Relaxed structures from a DFT study of an adatom of Na on free-standing monolayer phosphorene

They can include metastable forms and reference structures, such as a clean host or a free molecule. Learned potentials proposed many of the starting structures, and made any amorphous part.

A slab (NaP144, charge -1), relaxed in rev-vdW-DF2:
145
Lattice="19.8523 0 0 0 27.2467 0 0 0 18" pbc="T T F"
P 1.652 2.679 6.936
P 18.202 2.679 6.934
P 0.001 22.273 6.895
P 1.648 25.368 6.896
P 18.205 25.368 6.893
P 0.001 26.858 6.879
P 3.299 26.86 6.943
P 16.554 26.86 6.939
P 8.269 2.649 6.992
P 11.583 2.649 6.99
P 4.953 2.654 6.98
P 14.899 2.654 6.975
P 6.613 4.14 6.993
P 9.926 4.141 6.995
P 13.239 4.14 6.989
P 0.001 4.172 6.959
P 3.312 4.161 6.968
P 16.541 4.16 6.964
P 1.652 7.205 6.981
P 4.96 7.201 6.995
P 8.269 7.196 7.005
P 11.582 7.196 7.003
P 14.892 7.201 6.991
P 18.201 7.205 6.978
P 0.001 8.698 6.99
P 3.307 8.694 6.998
P 6.616 8.691 7.007
P 9.926 8.686 7.008
P 13.236 8.691 7.003
P 16.546 8.694 6.994
P 1.653 11.742 7
P 4.961 11.742 7.009
P 8.271 11.743 7.015
P 11.581 11.743 7.012
P 14.892 11.743 7.004
P 18.2 11.742 6.997
P 0.001 13.234 6.997
P 3.306 13.234 7.004
P 6.615 13.234 7.013
P 9.926 13.234 7.015
P 13.237 13.234 7.009
P 16.547 13.234 7
P 1.654 16.278 6.994
P 4.962 16.282 7.006
P 8.271 16.289 7.012
P 11.581 16.289 7.009
P 14.891 16.283 7.001
P 18.199 16.278 6.992
P 0.001 17.769 6.977
P 3.306 17.771 6.989
P 6.614 17.778 7.005
P 9.926 17.781 7.009
P 13.238 17.778 7.001
P 16.547 17.771 6.985
P 1.664 20.797 6.955
P 4.959 20.831 6.986
P 8.269 20.834 6.998
P 11.582 20.834 6.996
P 14.893 20.831 6.982
P 18.189 20.797 6.952
P 3.297 22.313 6.968
P 6.612 22.324 6.991
P 9.926 22.325 6.995
P 13.24 22.324 6.988
P 16.556 22.313 6.964
P 4.951 25.364 6.964
P 8.269 25.362 6.983
P 11.583 25.362 6.981
P 14.901 25.364 6.96
P 6.611 26.853 6.975
P 9.926 26.855 6.983
P 13.241 26.853 6.971
P -0.001 0.453 9.03
P 1.632 24.549 9.046
P 18.219 24.549 9.044
P 3.285 0.379 9.095
P 6.606 0.376 9.11
P 9.927 0.376 9.116
P 13.247 0.376 9.106
P 16.567 0.379 9.09
P 1.665 1.909 9.089
P 4.947 1.865 9.116
P 8.266 1.867 9.12
P 11.587 1.867 9.118
P 14.905 1.865 9.111
P 18.187 1.909 9.086
P -0.001 4.927 9.116
P 3.3 4.922 9.115
P 6.609 4.917 9.126
P 9.927 4.916 9.125
P 13.243 4.917 9.122
P 16.552 4.922 9.111
P 1.651 6.418 9.12
P 4.955 6.411 9.126
P 8.268 6.407 9.131
P 11.585 6.407 9.129
P 14.897 6.411 9.122
P 18.2 6.418 9.117
P -0.001 9.467 9.135
P 3.304 9.467 9.137
P 6.613 9.466 9.139
P 9.927 9.465 9.138
P 13.24 9.466 9.135
P 16.548 9.467 9.133
P 1.651 10.96 9.138
P 4.958 10.959 9.141
P 8.27 10.957 9.142
P 11.583 10.957 9.14
P 14.895 10.959 9.136
P 18.2 10.96 9.135
P 0 14.015 9.137
P 3.303 14.016 9.14
P 6.614 14.017 9.143
P 9.927 14.019 9.143
P 13.239 14.016 9.139
P 16.549 14.016 9.136
P 1.651 15.508 9.138
P 4.958 15.508 9.141
P 8.269 15.509 9.141
P 11.584 15.51 9.139
P 14.895 15.508 9.136
P 18.201 15.508 9.135
P 0 18.555 9.118
P 3.301 18.561 9.125
P 6.61 18.568 9.133
P 9.927 18.569 9.135
P 13.243 18.568 9.129
P 16.551 18.561 9.121
P 1.647 20.049 9.113
P 18.205 20.049 9.111
P 4.952 20.056 9.123
P 8.267 20.059 9.129
P 11.586 20.059 9.127
P 14.901 20.056 9.119
P 0 23.043 9.051
P 3.306 23.089 9.117
P 6.606 23.109 9.122
P 9.927 23.106 9.123
P 13.247 23.109 9.119
P 16.546 23.089 9.113
P 4.947 24.6 9.108
P 8.267 24.597 9.117
P 11.586 24.597 9.115
P 14.905 24.6 9.103
Na 19.85 25.798 11.121
